Relaxed point defects in BeTiCs2S4 (Fddd)

Each is one defect in a periodic cell, named by the atoms that it adds and removes. Nearby atoms may have rearranged, and its site needn't be the most stable one. Unless it was free, the lattice is the bulk crystal's, which may come from another functional.

One S vacancy (Be6Cs12S23Ti6, charge +2), loosely relaxed in r2SCAN:
47
Lattice="-8.2837 7.0559 0 -8.2837 -7.0559 0 0 7.0559 12.3956" pbc="T T T"
Cs -11.713 -1.84 1.134
Cs -6.239 -1.555 1.07
Cs -8.942 5.201 1.131
S -8.789 -4.057 1.937
S -9.129 0.592 1.926
S -3.477 0.586 1.931
S -6.122 2.979 1.931
S -14.47 0.577 1.954
S -11.727 3.051 2.025
Be -16.123 1.446 2.758
Ti -7.59 1.757 3.114
Be -4.836 1.759 3.123
Ti -2.082 1.822 3.144
Ti -13.053 1.775 3.184
Be -10.305 1.811 3.159
S -11.679 0.536 4.309
S -6.126 0.488 4.268
S -9.056 2.981 4.343
S -3.526 2.998 4.345
S -8.807 7.597 4.256
Cs -6.241 5.177 5.03
Cs -9.009 -1.697 5.06
Cs -11.551 5.479 5.061
Cs -4.869 1.765 7.515
Cs -10.322 1.782 7.568
Cs -7.655 8.79 7.622
S -13.044 4.071 8.017
S -7.683 -0.527 8.103
S -7.522 4.07 8.102
S -2.004 4.058 8.096
S -4.91 6.539 8.082
S -10.438 6.562 8.133
Ti -14.505 5.275 9.257
Be -11.747 5.282 9.263
Ti -8.981 5.295 9.296
Be -6.214 5.31 9.278
Ti -3.456 5.3 9.289
Be -0.699 5.283 9.288
S -7.669 11.087 10.449
S -10.449 4.045 10.458
S -4.927 4.08 10.485
S -13.054 6.489 10.472
S -1.986 6.515 10.492
S -7.524 6.557 10.458
Cs -7.582 1.77 11.037
Cs -10.395 8.819 11.074
Cs -4.816 8.839 11.077

One S vacancy (Be6Cs12S23Ti6, charge +1, atomic moments summing to 0.7 μB), loosely relaxed in r2SCAN:
47
Lattice="-8.2837 7.0559 0 -8.2837 -7.0559 0 0 7.0559 12.3956" pbc="T T T"
Cs -6.194 -1.632 1.135
Cs -11.703 -1.81 1.191
Cs -8.946 5.206 1.17
S -14.599 0.481 1.832
S -9.1 0.584 1.942
S -3.471 0.601 1.915
S -6.111 2.989 1.927
S -8.802 -4.04 1.979
S -11.635 3.136 1.999
Be -16.091 1.449 2.796
Ti -13.002 1.66 2.954
Ti -7.576 1.756 3.113
Be -4.825 1.765 3.112
Be -10.315 1.834 3.175
Ti -2.078 1.82 3.158
S -6.102 0.487 4.262
S -3.535 3.006 4.345
S -8.845 7.584 4.278
S -11.66 0.615 4.39
S -8.996 2.994 4.357
Cs -9.025 -1.68 5.012
Cs -11.614 5.34 4.993
Cs -6.201 5.262 4.989
Cs -10.345 1.785 7.522
Cs -4.875 1.758 7.486
Cs -7.635 8.794 7.57
S -7.689 -0.531 8.106
S -13.05 4.076 8.061
S -7.526 4.085 8.098
S -2.01 4.058 8.094
S -4.917 6.544 8.108
S -10.449 6.551 8.12
Ti -14.51 5.287 9.284
Be -11.751 5.295 9.282
Ti -8.987 5.303 9.296
Be -6.222 5.312 9.291
Ti -3.463 5.295 9.294
Be -0.705 5.281 9.287
S -10.449 4.058 10.472
S -4.935 4.067 10.48
S -13.054 6.506 10.489
S -7.53 6.549 10.479
S -1.994 6.509 10.493
S -7.681 11.085 10.453
Cs -7.61 1.77 11.071
Cs -10.406 8.838 11.145
Cs -4.827 8.84 11.101

One Cs vacancy (Be6Cs11S24Ti6, charge -1), relaxed in r2SCAN:
47
Lattice="-8.2837 7.0559 0 -8.2837 -7.0559 0 0 7.0559 12.3956" pbc="T T T"
Cs -6.28 -1.941 1.101
Cs -8.893 5.464 1.103
Cs -11.73 -1.765 1.252
S -9.062 0.539 1.899
S -3.535 0.512 1.939
S -11.637 3.019 1.944
S -6.112 2.99 1.902
S -8.919 -4.084 1.99
S -14.545 0.562 1.981
Be -4.835 1.742 3.111
Be -10.34 1.78 3.112
Ti -7.588 1.763 3.088
Ti -2.081 1.73 3.162
Be -15.871 1.765 3.163
Ti -13.097 1.795 3.164
S -6.15 0.514 4.284
S -11.619 0.568 4.344
S -14.575 3.018 4.345
S -9.028 3.004 4.291
S -3.557 2.951 4.347
S -8.885 7.564 4.34
Cs -8.998 -1.776 4.907
Cs -6.178 5.301 4.904
Cs -11.728 5.29 4.97
Cs -7.59 8.813 7.453
Cs -5.001 1.743 7.59
Cs -10.183 1.771 7.591
S -7.645 -0.703 7.99
S -2.018 3.986 8.043
S -7.533 4.219 7.983
S -4.874 6.58 8.042
S -12.986 3.999 8.134
S -10.481 6.574 8.134
Be -0.687 5.201 9.223
Ti -3.448 5.281 9.216
Be -6.208 5.366 9.22
Ti -14.492 5.215 9.291
Be -11.733 5.285 9.327
Ti -8.971 5.354 9.289
S -4.946 4.091 10.393
S -1.954 6.473 10.396
S -7.489 6.61 10.437
S -7.69 11.016 10.435
S -10.394 4.105 10.502
S -13.072 6.463 10.501
Cs -10.44 8.837 11.137
Cs -4.742 8.791 11.137

One Be vacancy (Be5Cs12S24Ti6, charge -2), loosely relaxed in r2SCAN:
47
Lattice="-8.2837 7.0559 0 -8.2837 -7.0559 0 0 7.0559 12.3956" pbc="T T T"
Cs -11.733 -1.764 1.288
Cs -6.255 -1.919 1.393
Cs -8.93 5.453 1.394
S -9.144 -3.952 1.796
S -14.326 0.437 1.794
S -9.025 0.525 1.897
S -3.611 0.511 1.911
S -11.578 3.019 1.912
S -6.159 3.006 1.898
Ti -13.117 1.769 3.095
Be -10.345 1.766 3.098
Ti -7.592 1.765 3.098
Be -4.84 1.765 3.099
Ti -2.067 1.761 3.089
S -11.582 0.515 4.282
S -6.16 0.526 4.302
S -9.025 3.004 4.302
S -3.601 3.014 4.284
S -14.328 3.098 4.399
S -9.142 7.491 4.403
Cs -8.931 -1.918 4.801
Cs -6.255 5.45 4.802
Cs -11.733 5.294 4.905
Cs -7.594 8.822 7.225
Cs -10.371 1.763 7.377
Cs -4.82 1.77 7.379
S -7.683 -0.549 8.087
S -13.038 4.052 8.124
S -7.507 4.081 8.083
S -1.988 4.061 8.108
S -10.437 6.536 8.125
S -4.918 6.528 8.11
Ti -14.5 5.293 9.297
Be -11.737 5.293 9.295
Ti -8.974 5.292 9.296
Be -6.219 5.293 9.296
Ti -3.454 5.293 9.296
Be -0.688 5.292 9.297
S -10.438 4.049 10.465
S -4.918 4.058 10.482
S -13.036 6.534 10.467
S -7.507 6.505 10.508
S -1.989 6.524 10.485
S -7.682 11.133 10.505
Cs -10.371 8.823 11.216
Cs -4.818 8.816 11.218
Cs -7.596 1.765 11.363

One Be vacancy (Be5Cs12S24Ti6, charge -1, atomic moments summing to 0.6 μB), relaxed in r2SCAN:
47
Lattice="-8.2837 7.0559 0 -8.2837 -7.0559 0 0 7.0559 12.3956" pbc="T T T"
Cs -11.733 -1.762 1.297
Cs -6.195 -1.77 1.294
Cs -8.988 5.299 1.294
S -3.533 0.6 1.844
S -11.647 2.933 1.844
S -9.048 0.527 1.916
S -6.133 3.007 1.918
S -9 -3.87 1.979
S -14.47 0.348 1.978
Ti -13.161 1.766 3.098
Be -10.367 1.766 3.097
Ti -7.591 1.767 3.098
Be -4.815 1.766 3.098
Ti -2.022 1.767 3.099
S -14.471 3.183 4.219
S -8.999 7.401 4.216
S -6.134 0.524 4.276
S -9.049 3.004 4.28
S -11.647 0.598 4.35
S -3.535 2.931 4.353
Cs -8.988 -1.769 4.901
Cs -11.733 5.292 4.898
Cs -6.194 5.3 4.901
Cs -7.597 8.822 7.212
Cs -10.338 1.779 7.449
Cs -4.854 1.753 7.448
S -7.679 -0.533 8.104
S -13.036 4.065 8.101
S -7.513 4.068 8.099
S -1.99 4.064 8.103
S -10.44 6.524 8.104
S -4.918 6.527 8.108
Ti -14.5 5.292 9.297
Be -11.738 5.293 9.296
Ti -8.976 5.293 9.296
Be -6.216 5.294 9.296
Ti -3.454 5.292 9.296
Be -0.692 5.293 9.296
S -10.441 4.062 10.487
S -4.919 4.059 10.484
S -13.036 6.522 10.489
S -7.514 6.519 10.491
S -1.99 6.523 10.488
S -7.68 11.12 10.489
Cs -10.339 8.809 11.142
Cs -4.854 8.835 11.143
Cs -7.597 1.765 11.379

One Ti vacancy (Be6Cs12S24Ti5, charge -4), loosely relaxed in r2SCAN:
47
Lattice="-8.2837 7.0559 0 -8.2837 -7.0559 0 0 7.0559 12.3956" pbc="T T T"
Cs -11.734 -1.764 1.435
Cs -6.448 -1.043 1.508
Cs -8.736 4.576 1.506
S -9.372 0.606 1.723
S -5.815 2.926 1.724
S -8.822 -4.014 1.906
S -14.647 0.491 1.903
S -3.322 0.479 1.877
S -11.862 3.051 1.878
Be -15.877 1.765 3.1
Ti -13.194 1.764 3.099
Be -10.313 1.766 3.098
Be -4.872 1.768 3.1
Ti -1.992 1.766 3.098
S -11.86 0.477 4.317
S -14.645 3.037 4.297
S -3.328 3.051 4.317
S -8.824 7.547 4.295
S -5.814 0.601 4.469
S -9.37 2.925 4.472
Cs -8.736 -1.049 4.687
Cs -6.448 4.581 4.685
Cs -11.734 5.293 4.76
Cs -10.437 1.779 7.318
Cs -4.753 1.754 7.321
Cs -7.595 8.822 7.277
S -13.041 4.083 8.092
S -1.985 4.102 8.074
S -10.436 6.506 8.095
S -4.923 6.487 8.078
S -7.681 -0.485 8.164
S -7.511 4.019 8.159
Ti -14.508 5.293 9.296
Be -11.738 5.293 9.296
Ti -8.969 5.293 9.296
Be -6.21 5.293 9.295
Ti -3.454 5.293 9.296
Be -0.698 5.292 9.295
S -7.511 6.568 10.431
S -7.682 11.07 10.427
S -10.435 4.079 10.497
S -4.924 4.098 10.513
S -13.041 6.503 10.5
S -1.985 6.483 10.517
Cs -7.597 1.764 11.319
Cs -10.439 8.807 11.271
Cs -4.752 8.832 11.27

One Ti vacancy (Be6Cs12S24Ti5, charge -3, atomic moments summing to 0.6 μB), loosely relaxed in r2SCAN:
47
Lattice="-8.2837 7.0559 0 -8.2837 -7.0559 0 0 7.0559 12.3956" pbc="T T T"
Cs -11.731 -1.763 1.39
Cs -6.405 -1.188 1.47
Cs -8.776 4.716 1.468
S -9.304 0.629 1.772
S -5.877 2.908 1.772
S -8.83 -4.022 1.901
S -14.638 0.5 1.899
S -3.358 0.488 1.896
S -11.826 3.043 1.898
Be -15.877 1.765 3.1
Ti -13.191 1.764 3.099
Be -10.362 1.765 3.098
Be -4.825 1.766 3.098
Ti -1.996 1.767 3.099
S -11.824 0.485 4.297
S -14.636 3.029 4.301
S -3.361 3.044 4.299
S -8.833 7.556 4.299
S -5.875 0.621 4.423
S -9.304 2.903 4.422
Cs -8.774 -1.187 4.726
Cs -6.407 4.721 4.723
Cs -11.731 5.293 4.805
Cs -7.597 8.822 7.317
Cs -10.419 1.769 7.355
Cs -4.774 1.764 7.356
S -13.04 4.08 8.092
S -1.987 4.099 8.075
S -10.439 6.51 8.096
S -4.924 6.491 8.079
S -7.679 -0.489 8.158
S -7.516 4.023 8.152
Ti -14.505 5.293 9.296
Be -11.739 5.293 9.296
Ti -8.973 5.293 9.296
Be -6.213 5.293 9.295
Ti -3.455 5.293 9.296
Be -0.697 5.293 9.296
S -7.516 6.563 10.438
S -7.679 11.073 10.433
S -10.438 4.076 10.496
S -4.924 4.095 10.511
S -13.04 6.506 10.5
S -1.987 6.486 10.516
Cs -10.42 8.817 11.235
Cs -4.774 8.822 11.234
Cs -7.597 1.763 11.277

One interstitial S atom (Be6Cs12S25Ti6, charge -2), loosely relaxed in r2SCAN:
49
Lattice="-8.2837 7.0559 0 -8.2837 -7.0559 0 0 7.0559 12.3956" pbc="T T T"
Cs -11.621 -1.526 0.906
Cs -8.979 5.372 1.133
Cs -6.232 -1.7 1.393
S -6.376 2.895 1.54
S -14.36 0.716 1.584
S -11.551 3.108 1.875
S -8.879 -3.99 1.982
S -9.099 0.475 1.987
S -3.548 0.505 2.02
Be -4.877 1.945 2.802
Be -15.815 1.751 2.857
Ti -7.627 1.817 3.038
Ti -13.061 1.864 2.99
Be -10.347 1.823 3.099
Ti -2.12 1.819 3.339
S -3.749 3.565 3.376
S -8.573 7.305 3.769
S -14.542 3.033 4.176
S -9.057 3.087 4.241
S -11.677 0.608 4.252
S -6.089 0.797 4.279
Cs -9.217 -1.892 4.908
Cs -6.156 5.259 4.902
Cs -11.612 5.482 4.937
S -2.397 1.805 5.591
Cs -7.719 8.664 7.101
Cs -10.414 1.801 7.331
Cs -5.003 1.811 7.544
S -7.779 -0.52 8.042
S -13.12 4.063 8.017
S -7.563 4.1 8.107
S -5.006 6.555 8.149
S -2.084 4.101 8.189
S -10.494 6.522 8.168
Ti -14.582 5.298 9.202
Be -11.825 5.255 9.242
Ti -9.058 5.269 9.319
Be -6.288 5.312 9.347
Ti -3.521 5.348 9.347
Be -0.766 5.352 9.3
S -10.551 3.955 10.388
S -13.127 6.549 10.369
S -7.73 11.143 10.432
S -2.037 6.62 10.476
S -4.977 4.12 10.563
S -7.619 6.477 10.571
Cs -4.86 8.761 11.132
Cs -7.728 1.881 11.194
Cs -10.351 8.872 11.153

One interstitial S atom (Be6Cs12S25Ti6, charge -1, atomic moments summing to 0.6 μB), relaxed in r2SCAN:
49
Lattice="-8.2837 7.0559 0 -8.2837 -7.0559 0 0 7.0559 12.3956" pbc="T T T"
Cs -11.725 -1.692 1.086
Cs -8.971 5.313 1.111
Cs -6.218 -1.716 1.306
S -14.423 0.664 1.644
S -6.277 2.98 1.678
S -8.882 -4 1.908
S -9.106 0.525 1.899
S -3.546 0.572 1.893
S -11.605 3.109 1.903
Be -15.823 1.741 2.886
Be -4.889 1.867 2.902
Ti -13.089 1.831 3.012
Ti -7.631 1.804 3.02
Be -10.36 1.813 3.078
Ti -2.039 1.769 3.164
S -3.749 3.374 3.782
S -8.669 7.303 3.813
S -11.672 0.573 4.231
S -6.121 0.661 4.218
S -14.594 2.98 4.203
S -9.057 3.046 4.246
Cs -9.093 -1.811 4.888
Cs -11.655 5.461 4.889
Cs -6.212 5.322 4.951
S -2.304 1.946 5.46
Cs -7.689 8.807 7.29
Cs -10.426 1.805 7.362
Cs -4.969 1.809 7.475
S -13.1 4.103 8.008
S -7.76 -0.494 8.058
S -7.569 4.104 8.1
S -2.071 4.123 8.147
S -10.491 6.553 8.123
S -4.999 6.575 8.125
Ti -14.569 5.31 9.212
Be -11.81 5.295 9.244
Ti -9.046 5.31 9.299
Be -6.283 5.328 9.317
Ti -3.519 5.355 9.316
Be -0.762 5.356 9.288
S -10.528 4.03 10.419
S -13.117 6.538 10.413
S -7.729 11.131 10.411
S -4.975 4.117 10.517
S -7.599 6.523 10.527
S -2.043 6.606 10.475
Cs -7.687 1.843 11.123
Cs -4.895 8.819 11.102
Cs -10.414 8.856 11.138

One interstitial Cs atom (Be6Cs13S24Ti6, charge +1), loosely relaxed in r2SCAN:
49
Lattice="-8.2837 7.0559 0 -8.2837 -7.0559 0 0 7.0559 12.3956" pbc="T T T"
Cs -13.663 -1.983 0
Cs -6.002 -1.868 1.427
Cs -9.004 5.209 1.359
Cs -10.782 -1.846 1.784
S -8.734 0.7 1.884
S -8.583 -4.267 2.022
S -14.341 0.413 2.034
S -3.335 0.442 2.003
S -11.468 2.92 2.019
S -5.819 2.97 2.26
Ti -12.865 1.634 3.224
Ti -1.811 1.593 3.198
Be -10.097 1.748 3.191
Be -15.619 1.592 3.257
Be -4.567 1.622 3.309
Ti -7.348 1.724 3.307
S -11.341 0.418 4.349
S -5.915 0.379 4.415
S -3.195 2.839 4.442
S -8.662 7.384 4.371
S -14.329 2.794 4.468
S -8.845 2.941 4.456
Cs -8.675 -1.938 5.017
Cs -11.501 5.246 4.966
Cs -5.991 5.264 5.111
Cs -4.926 2.042 7.324
Cs -10.549 1.865 7.496
Cs -7.65 8.829 7.517
S -7.932 -0.352 7.879
S -13.104 4.244 7.865
S -2.114 4.13 8.085
S -10.388 6.645 8.051
S -5.043 6.563 8.236
S -7.647 4.083 8.275
Ti -14.625 5.521 8.893
Be -11.855 5.512 9.089
Be -0.804 5.422 9.169
Be -6.326 5.315 9.441
Ti -3.536 5.32 9.357
Ti -9.103 5.378 9.394
S -13.213 6.966 9.902
S -7.666 11.299 10.239
S -10.767 4.318 10.538
S -2.032 6.558 10.502
S -4.971 4.112 10.603
S -7.628 6.525 10.656
Cs -7.713 1.846 11.102
Cs -10.388 8.906 11.109
Cs -4.83 8.575 11.26

One interstitial Be atom (Be7Cs12S24Ti6, charge +2), loosely relaxed in r2SCAN:
49
Lattice="-8.2837 7.0559 0 -8.2837 -7.0559 0 0 7.0559 12.3956" pbc="T T T"
Be -2.091 0.806 0.341
Cs -11.699 -1.822 1.132
Cs -6.488 -1.842 1.242
S -9.106 -4.881 1.254
Cs -8.861 4.952 1.39
S -3.554 0.239 1.676
S -14.48 0.211 1.841
S -11.689 2.892 1.894
S -6.145 2.877 1.88
S -9.121 0.422 2
Be -15.883 1.324 2.876
Ti -2.103 1.437 2.984
Ti -13.19 1.665 3.02
Be -4.885 1.718 3.033
Ti -7.599 1.639 3.114
Be -10.405 1.707 3.166
S -14.915 2.86 3.923
S -3.409 2.873 4.061
S -6.025 0.437 4.23
S -8.937 7.314 4.173
S -9.014 2.878 4.338
S -11.767 0.626 4.423
Cs -11.819 5.02 4.946
Cs -6.111 5.205 5.011
Cs -9.012 -1.598 5.183
Cs -4.671 1.82 7.394
Cs -7.631 8.864 7.355
Cs -10.303 1.919 7.523
S -10.357 6.458 7.959
S -13.086 4.117 8.096
S -7.636 -0.309 8.23
S -7.307 4.174 8.191
S -4.841 6.757 8.295
S -1.962 4.444 8.439
Be -11.659 5.307 9.214
Ti -8.914 5.333 9.278
Ti -14.416 5.449 9.315
Be -6.168 5.49 9.424
Be -0.544 5.584 9.515
Ti -3.423 5.66 9.617
S -10.387 4.062 10.418
S -12.856 6.62 10.415
S -7.575 6.659 10.52
S -7.598 11.394 10.633
S -4.826 4.36 10.715
Cs -7.127 1.875 10.946
S -1.917 7.009 10.897
Cs -10.278 8.912 11.15
Cs -5.09 9.051 11.056

One interstitial Be atom (Be7Cs12S24Ti6, charge +1, atomic moments summing to 0.8 μB), loosely relaxed in r2SCAN:
49
Lattice="-8.2837 7.0559 0 -8.2837 -7.0559 0 0 7.0559 12.3956" pbc="T T T"
Be -2.11 0.882 0.411
Cs -11.704 -1.896 1.182
Cs -6.432 -1.828 1.245
S -9.095 -4.873 1.264
Cs -8.879 5.012 1.411
S -3.636 0.381 1.63
S -14.467 0.237 1.814
S -11.682 2.902 1.893
S -6.188 2.889 1.869
S -9.137 0.408 2
Be -15.92 1.344 2.852
Ti -13.199 1.674 3.012
Be -4.858 1.731 3.01
Ti -2.098 1.468 3.135
Ti -7.607 1.64 3.108
Be -10.414 1.702 3.164
S -14.901 2.888 3.907
S -3.509 2.946 4.144
S -6.049 0.441 4.22
S -8.837 7.258 4.214
S -9.031 2.871 4.34
S -11.778 0.628 4.424
Cs -11.79 5.094 4.885
Cs -6.113 5.193 4.968
Cs -9.056 -1.649 5.131
Cs -7.594 8.836 7.3
Cs -4.668 1.851 7.386
Cs -10.303 1.907 7.515
S -10.35 6.49 7.974
S -13.066 4.137 8.076
S -7.645 -0.333 8.229
S -7.32 4.172 8.165
S -4.811 6.732 8.291
S -1.945 4.389 8.441
Be -11.653 5.325 9.21
Ti -8.906 5.342 9.269
Ti -14.414 5.441 9.314
Be -6.145 5.465 9.402
Be -0.552 5.542 9.518
Ti -3.397 5.623 9.622
S -10.381 4.075 10.407
S -12.863 6.618 10.42
S -7.547 6.65 10.506
S -7.574 11.361 10.631
S -4.829 4.307 10.677
S -1.927 6.919 10.933
Cs -7.18 1.855 10.966
Cs -5.055 9.033 11.064
Cs -10.264 8.892 11.178

One interstitial Ti atom (Be6Cs12S24Ti7, charge +4), loosely relaxed in r2SCAN:
49
Lattice="-8.2837 7.0559 0 -8.2837 -7.0559 0 0 7.0559 12.3956" pbc="T T T"
Cs -12.92 -1.806 0.528
Cs -5.819 -1.844 1.1
Cs -9.228 5.195 1.236
S -3.375 0.84 1.701
S -6.481 2.698 1.7
S -9.101 -0.083 1.949
S -11.632 2.497 1.874
S -14.931 0.639 2.008
S -8.884 -3.459 2.197
Be -4.946 1.744 2.735
Ti -10.392 -1.769 2.964
Ti -2.1 2.078 3.044
Be -10.391 1.295 3.072
Ti -7.6 1.385 3.096
Ti -13.171 1.467 3.109
Be -15.832 1.861 3.438
S -3.612 3.606 3.829
S -11.676 -0.121 4.109
S -5.845 0.544 4.192
S -9.132 2.402 4.348
S -14.31 2.836 4.459
S -9.114 8.02 4.495
Cs -11.515 5.204 4.952
Cs -6.694 5.22 5.13
Cs -8.323 -1.738 5.6
Cs -4.603 1.967 7.338
Cs -10.506 1.807 7.615
Cs -7.434 8.814 7.69
S -13.071 4.308 7.974
S -4.856 6.34 8.03
S -10.227 6.534 7.959
S -7.504 3.908 8.207
S -7.727 -0.222 8.286
S -1.754 4.099 8.27
Be -11.667 5.488 9.139
Be -6.143 5.168 9.304
Ti -8.923 5.275 9.3
Ti -3.37 5.252 9.338
Ti -14.414 5.585 9.254
Be -0.613 5.455 9.477
S -12.893 6.937 10.162
S -4.802 3.951 10.473
S -10.543 4.242 10.489
S -7.406 6.429 10.511
S -2.036 6.578 10.599
S -7.432 11.45 10.681
Cs -4.829 8.8 10.877
Cs -10.091 8.795 11.065
Cs -7.675 1.913 11.181

One interstitial Ti atom (Be6Cs12S24Ti7, charge +2, atomic moments summing to 1.6 μB), relaxed in r2SCAN:
49
Lattice="-8.2837 7.0559 0 -8.2837 -7.0559 0 0 7.0559 12.3956" pbc="T T T"
Cs -12.755 -1.893 0.583
Cs -5.856 -1.791 1.132
Cs -9.184 5.242 1.297
S -3.392 0.84 1.729
S -6.448 2.701 1.725
S -14.858 0.606 1.903
S -11.578 2.569 1.87
S -9.028 -0.062 2.099
S -8.749 -3.6 2.226
Be -4.875 1.841 2.858
Ti -13.108 1.429 3.043
Ti -10.345 -1.955 3.108
Be -10.352 1.344 3.101
Ti -2.069 2.043 3.095
Ti -7.598 1.43 3.152
Be -15.831 1.834 3.332
S -3.667 3.455 3.974
S -11.677 -0.064 4.096
S -5.841 0.602 4.28
S -9.124 2.559 4.338
S -9.033 7.878 4.448
S -14.264 2.689 4.476
Cs -11.524 5.229 4.902
Cs -6.564 5.26 5.057
Cs -7.94 -1.89 5.613
Cs -4.677 1.956 7.384
Cs -10.57 1.747 7.49
Cs -7.535 8.767 7.66
S -13.203 4.341 7.917
S -10.329 6.558 7.958
S -7.549 3.957 8.129
S -4.917 6.405 8.078
S -1.818 4.135 8.232
S -7.781 -0.171 8.387
Be -11.757 5.454 9.099
Ti -9.003 5.259 9.243
Be -6.218 5.191 9.293
Ti -3.431 5.26 9.339
Ti -14.501 5.576 9.299
Be -0.679 5.456 9.491
S -12.935 6.881 10.21
S -10.614 4.13 10.351
S -4.885 3.954 10.453
S -7.52 6.402 10.509
S -2.11 6.556 10.632
S -7.519 11.396 10.675
Cs -4.907 8.769 10.921
Cs -10.151 8.807 11.101
Cs -7.762 1.957 11.209

One interstitial Ti atom (Be6Cs12S24Ti7, charge +3, atomic moments summing to 0.8 μB), relaxed in r2SCAN:
49
Lattice="-8.2837 7.0559 0 -8.2837 -7.0559 0 0 7.0559 12.3956" pbc="T T T"
Cs -12.75 -1.885 0.507
Cs -5.812 -1.824 1.067
Cs -9.195 5.206 1.243
S -3.379 0.853 1.73
S -6.449 2.73 1.754
S -14.886 0.604 1.921
S -11.581 2.482 1.859
S -9.039 -0.09 2.038
S -8.831 -3.535 2.261
Be -4.889 1.833 2.83
Ti -13.134 1.412 3.045
Ti -10.353 -1.782 3.097
Be -10.351 1.299 3.101
Ti -2.069 2.028 3.096
Ti -7.57 1.41 3.15
Be -15.816 1.83 3.361
S -3.588 3.52 3.937
S -11.667 -0.091 4.157
S -5.813 0.596 4.263
S -9.119 2.471 4.35
S -14.26 2.721 4.447
S -9.043 7.893 4.449
Cs -11.509 5.196 4.955
Cs -6.605 5.229 5.123
Cs -7.953 -1.88 5.688
Cs -4.678 1.948 7.424
Cs -10.568 1.763 7.569
Cs -7.528 8.778 7.718
S -13.203 4.354 7.911
S -10.314 6.553 7.954
S -7.562 3.943 8.146
S -4.929 6.397 8.06
S -1.818 4.146 8.217
S -7.785 -0.163 8.386
Be -11.753 5.463 9.1
Be -6.218 5.182 9.293
Ti -8.999 5.261 9.261
Ti -3.436 5.262 9.323
Ti -14.501 5.59 9.298
Be -0.683 5.463 9.491
S -12.932 6.89 10.211
S -4.873 3.94 10.436
S -10.615 4.142 10.367
S -7.507 6.393 10.529
S -2.124 6.549 10.637
S -7.518 11.408 10.681
Cs -4.913 8.778 10.867
Cs -10.151 8.821 11.023
Cs -7.762 1.951 11.169

One interstitial Ti atom (Be6Cs12S24Ti7, charge +1, atomic moments summing to 2.3 μB), relaxed in r2SCAN:
49
Lattice="-8.2837 7.0559 0 -8.2837 -7.0559 0 0 7.0559 12.3956" pbc="T T T"
Cs -12.708 -1.881 0.606
Cs -5.885 -1.797 1.19
Cs -9.15 5.256 1.341
S -3.409 0.832 1.734
S -6.442 2.708 1.692
S -14.821 0.569 1.937
S -11.59 2.601 1.895
S -9.044 -0.024 2.053
S -8.689 -3.64 2.207
Be -4.87 1.864 2.872
Ti -10.353 -1.984 3.092
Ti -13.094 1.431 3.087
Be -10.351 1.356 3.1
Ti -7.61 1.431 3.111
Ti -2.07 2.059 3.1
Be -15.834 1.859 3.318
S -3.73 3.414 3.992
S -11.661 -0.03 4.137
S -5.874 0.561 4.248
S -9.114 2.592 4.315
S -9.01 7.873 4.447
S -14.267 2.698 4.506
Cs -11.554 5.247 4.856
Cs -6.534 5.253 5
Cs -7.985 -1.875 5.595
Cs -4.656 1.959 7.33
Cs -10.601 1.731 7.418
Cs -7.535 8.759 7.631
S -13.211 4.368 7.909
S -10.325 6.543 7.938
S -7.542 3.952 8.112
S -4.912 6.388 8.087
S -1.819 4.122 8.256
S -7.8 -0.164 8.38
Be -11.757 5.46 9.092
Ti -9.001 5.247 9.224
Be -6.218 5.175 9.294
Ti -14.502 5.606 9.298
Ti -3.434 5.245 9.362
Be -0.68 5.461 9.498
S -12.919 6.887 10.218
S -10.613 4.118 10.326
S -4.894 3.947 10.471
S -7.524 6.387 10.502
S -2.115 6.539 10.652
S -7.513 11.423 10.683
Cs -4.907 8.762 10.953
Cs -10.121 8.79 11.174
Cs -7.785 1.962 11.259

S in place of one Cs atom (Be6Cs11S25Ti6, charge +1), relaxed in r2SCAN:
48
Lattice="-8.2837 7.0559 0 -8.2837 -7.0559 0 0 7.0559 12.3956" pbc="T T T"
S -7.579 -5.334 0.462
Cs -6.288 -1.731 0.987
Cs -8.9 5.236 0.992
Cs -11.725 -1.765 1.109
S -8.773 -4.198 1.745
S -14.668 0.618 1.777
S -6.114 2.996 1.85
S -3.565 0.381 1.866
S -9.056 0.526 1.856
S -11.619 3.122 1.859
Ti -2.091 1.553 2.992
Be -10.332 1.762 2.998
Be -4.838 1.762 2.996
Ti -13.081 1.952 3.006
Ti -7.586 1.766 3.06
Be -15.869 1.749 3.331
S -11.792 0.545 4.095
S -3.365 2.984 4.069
S -14.614 3.082 4.231
S -8.853 7.493 4.242
S -6.077 0.617 4.279
S -9.097 2.926 4.267
Cs -9.018 -1.603 5.005
Cs -6.148 5.126 5.006
Cs -11.733 5.29 5.125
Cs -7.597 8.824 7.455
Cs -5.043 1.74 7.726
Cs -10.148 1.795 7.72
S -7.641 -0.687 8.011
S -2.033 3.999 8.009
S -7.549 4.227 8.003
S -4.871 6.595 8.012
S -12.971 4 8.165
S -10.507 6.593 8.168
Be -0.7 5.193 9.211
Ti -3.453 5.293 9.203
Be -6.207 5.398 9.208
Ti -14.504 5.203 9.3
Ti -8.971 5.386 9.3
Be -11.737 5.295 9.374
S -4.957 4.126 10.399
S -1.951 6.458 10.405
S -7.486 6.669 10.401
S -7.703 10.971 10.396
S -10.369 4.121 10.545
S -13.108 6.461 10.55
Cs -10.434 8.838 11.032
Cs -4.755 8.803 11.033
